Relaxed surfaces of La2MgSiN4 (P21/m)

Miller indices refer to the conventional cell with roughly a = 5.9 Å, b = 5.7 Å, c = 6.8 Å, beta = 106.5°. A slab's termination, or an adsorbate's site, needn't be the most stable one. Unless it was free, the lattice is the bulk crystal's, which may come from another functional.

A (10-1) slab (12 La, 6 Mg, 24 N and 6 Si atoms), relaxed in r2SCAN+rVV10:
48
Lattice="5.6774 0 0 0 7.7715 0 0 0 29.7178" pbc="T T F"
Mg 1.419 4.532 8.006
La 1.419 1.153 8.433
N 1.419 6.484 8.554
N 2.859 3.436 8.774
N 5.657 3.436 8.774
La 4.258 5.69 8.932
N 4.258 0.885 9.014
Si 4.258 2.6 9.364
Si 1.419 6.667 10.313
N 1.419 0.632 10.76
La 1.419 3.556 10.864
N 0.047 5.857 10.976
N 2.792 5.857 10.976
N 4.258 2.856 11.221
La 4.258 0.264 11.318
Mg 4.258 4.901 11.958
Mg 1.419 1.216 12.806
La 1.419 5.897 13.394
N 1.419 3.294 13.476
N 2.894 0.266 13.77
N 5.622 0.266 13.77
La 4.258 2.506 13.873
N 4.258 5.502 13.963
Si 4.258 7.207 14.448
Si 1.419 3.506 15.27
La 1.419 0.436 15.845
N 1.419 5.211 15.755
N 0.056 2.676 15.948
N 2.783 2.676 15.948
N 4.258 7.419 16.241
La 4.258 4.816 16.324
Mg 4.258 1.726 16.912
Mg 1.419 5.812 17.76
La 1.419 2.677 18.4
N 1.419 0.086 18.496
N 2.885 4.856 18.742
N 5.631 4.856 18.742
La 4.258 7.157 18.854
N 4.258 2.309 18.958
Si 4.258 4.047 19.404
Si 1.419 0.342 20.354
N 1.419 2.057 20.704
La 1.419 5.023 20.786
N 0.02 7.277 20.944
N 2.819 7.277 20.944
N 4.258 4.229 21.164
La 4.258 1.789 21.285
Mg 4.258 6.181 21.711

A (011) slab (12 La, 6 Mg, 24 N and 6 Si atoms), relaxed in r2SCAN+rVV10:
48
Lattice="5.8835 0 0 -1.7223 8.6783 0 0 0 28.9387" pbc="T T F"
Mg 3.23 6.962 8.414
N 4.315 0.061 8.935
La 4.527 4.051 8.952
N -0.656 6.606 9.011
N 0.21 2.373 9.164
La 1.991 0.222 9.257
N 2.165 5.478 9.541
Si 4.98 1.271 9.951
Si 0.618 6.07 10.182
N 3.649 2.252 10.664
N -0.323 4.854 11.04
N 0.125 0.605 11.21
La 1.319 2.997 11.204
La 3.508 6.794 11.229
N 0.962 7.359 11.361
Mg 4.21 3.745 12.131
Mg -0.189 8.631 12.509
La 4.473 0.698 13.209
N 2.938 5.073 13.16
N -0.28 3.043 13.377
La 0.526 5.477 13.517
N -1.433 7.438 13.553
N 2.167 1.523 13.908
Si 3.403 6.302 14.352
Si 0.758 2.377 14.586
N 1.994 7.155 15.031
N 5.594 1.24 15.385
La 3.635 3.201 15.421
N 4.441 5.635 15.562
La -0.312 7.981 15.729
N 1.223 3.605 15.779
Mg 4.35 0.047 16.43
Mg -0.049 4.933 16.808
N 3.199 1.32 17.578
La 0.653 1.884 17.709
La 2.842 5.681 17.735
N 4.037 8.073 17.729
N 4.485 3.824 17.899
N 0.512 6.427 18.275
Si 3.543 2.608 18.756
Si -0.819 7.407 18.988
N 1.997 3.2 19.398
La 2.171 8.457 19.681
N 3.951 6.306 19.775
N 4.817 2.072 19.928
La -0.366 4.627 19.987
N -0.153 8.617 20.004
Mg 0.931 1.717 20.524

A (001) slab (8 La, 4 Mg, 16 N and 4 Si atoms), relaxed in r2SCAN+rVV10 with the first 13 atoms held:
32
Lattice="5.6774 0 0 0 5.8835 0 0 0 27.7735" pbc="T T F"
La 1.419 1.37 11.799
N 4.258 2.153 12.255
Mg 1.419 4.271 12.779
N 2.901 5.606 13.055
N 5.615 5.606 13.055
Si 4.258 0.754 13.39
N 1.419 2.929 14.384
La 4.258 3.623 14.418
La 1.419 0.538 15.059
N 4.258 1.232 15.093
Si 1.419 3.407 16.087
N 0.062 4.439 16.422
N 2.776 4.439 16.422
N 1.419 4.62 7.849
La 4.258 5.077 7.849
La 1.419 2.452 8.514
N 4.258 3.161 8.815
Si 1.419 5.187 9.498
N 0.045 0.298 9.786
N 2.794 0.298 9.786
Mg 4.258 1.595 10.142
N 1.419 3.749 10.641
La 4.258 4.483 11.105
Mg 4.258 5.75 16.633
N 1.419 2.049 17.275
La 4.258 2.711 17.76
La 1.419 5.564 18.328
N 4.258 0.474 18.681
Mg 1.419 2.785 19.383
N 2.885 4.023 19.557
N 5.632 4.023 19.557
Si 4.258 4.922 19.567

A (10-1) slab (20 La, 10 Mg, 40 N and 10 Si atoms), relaxed in r2SCAN+rVV10 with the first 32 atoms held:
80
Lattice="5.6774 0 0 0 7.7715 0 0 0 39.6559" pbc="T T F"
Si 1.419 3.508 15.257
La 1.419 0.448 15.832
N 1.419 5.202 15.765
N 0.062 2.672 15.949
N 2.776 2.672 15.949
N 4.258 7.415 16.25
La 4.258 4.801 16.333
Mg 4.258 1.724 16.929
Mg 1.419 5.839 17.758
N 1.419 0.148 18.437
La 1.419 2.762 18.354
N 2.901 4.891 18.738
N 5.615 4.891 18.738
N 4.258 2.361 18.921
La 4.258 7.114 18.854
Si 4.258 4.055 19.43
Si 1.419 0.357 20.226
N 1.419 2.052 20.735
La 1.419 5.07 20.801
N 0.062 7.293 20.918
N 2.776 7.293 20.918
N 4.258 4.264 21.219
La 4.258 1.651 21.302
Mg 4.258 6.345 21.898
Mg 1.419 2.688 22.727
La 1.419 7.383 23.323
N 1.419 4.769 23.406
N 2.901 1.74 23.707
N 5.615 1.74 23.707
La 4.258 3.964 23.823
N 4.258 6.982 23.89
Si 4.258 0.905 24.399
Mg 1.419 4.538 8.005
La 1.419 1.157 8.434
N 1.419 6.488 8.557
N 2.859 3.443 8.776
N 5.657 3.443 8.776
La 4.258 5.693 8.937
N 4.258 0.891 9.013
Si 4.258 2.604 9.366
Si 1.419 6.67 10.316
N 1.419 0.635 10.762
La 1.419 3.56 10.863
N 0.048 5.86 10.98
N 2.791 5.86 10.98
N 4.258 2.857 11.224
La 4.258 0.266 11.32
Mg 4.258 4.902 11.961
Mg 1.419 1.219 12.802
La 1.419 5.902 13.396
N 1.419 3.296 13.471
N 2.897 0.268 13.768
N 5.619 0.268 13.768
La 4.258 2.505 13.877
N 4.258 5.503 13.963
Si 4.258 7.205 14.453
Si 1.419 4.979 25.203
N 1.419 6.681 25.693
La 1.419 1.908 25.779
N 0.058 4.145 25.888
N 2.78 4.145 25.888
N 4.258 1.117 26.185
La 4.258 6.282 26.26
Mg 4.258 3.194 26.854
Mg 1.419 7.282 27.695
La 1.419 4.146 28.336
N 1.419 1.555 28.432
N 2.886 6.324 28.676
N 5.63 6.324 28.676
La 4.258 0.853 28.793
N 4.258 3.778 28.894
Si 4.258 5.514 29.34
Si 1.419 1.808 30.29
N 1.419 3.521 30.642
La 1.419 6.491 30.719
N 0.02 0.97 30.88
N 2.818 0.97 30.88
N 4.258 5.696 31.099
La 4.258 3.256 31.222
Mg 4.258 7.646 31.651
